Relaxed crystal structures

Mg3Mn2Co7 (R-3m), relaxed in r2SCAN:
{"group": "R-3m", "cell": {"a": 4.874, "c": 23.871}, "sites": [["Mg", "3a", 0, 0, 0], ["Mg", "6c", 0, 0, 0.1432], ["Mn", "6c", 0, 0, 0.3348], ["Co", "3b", 0, 0, 0.5], ["Co", "18h", 0.1638, 0.8362, 0.2471]]}
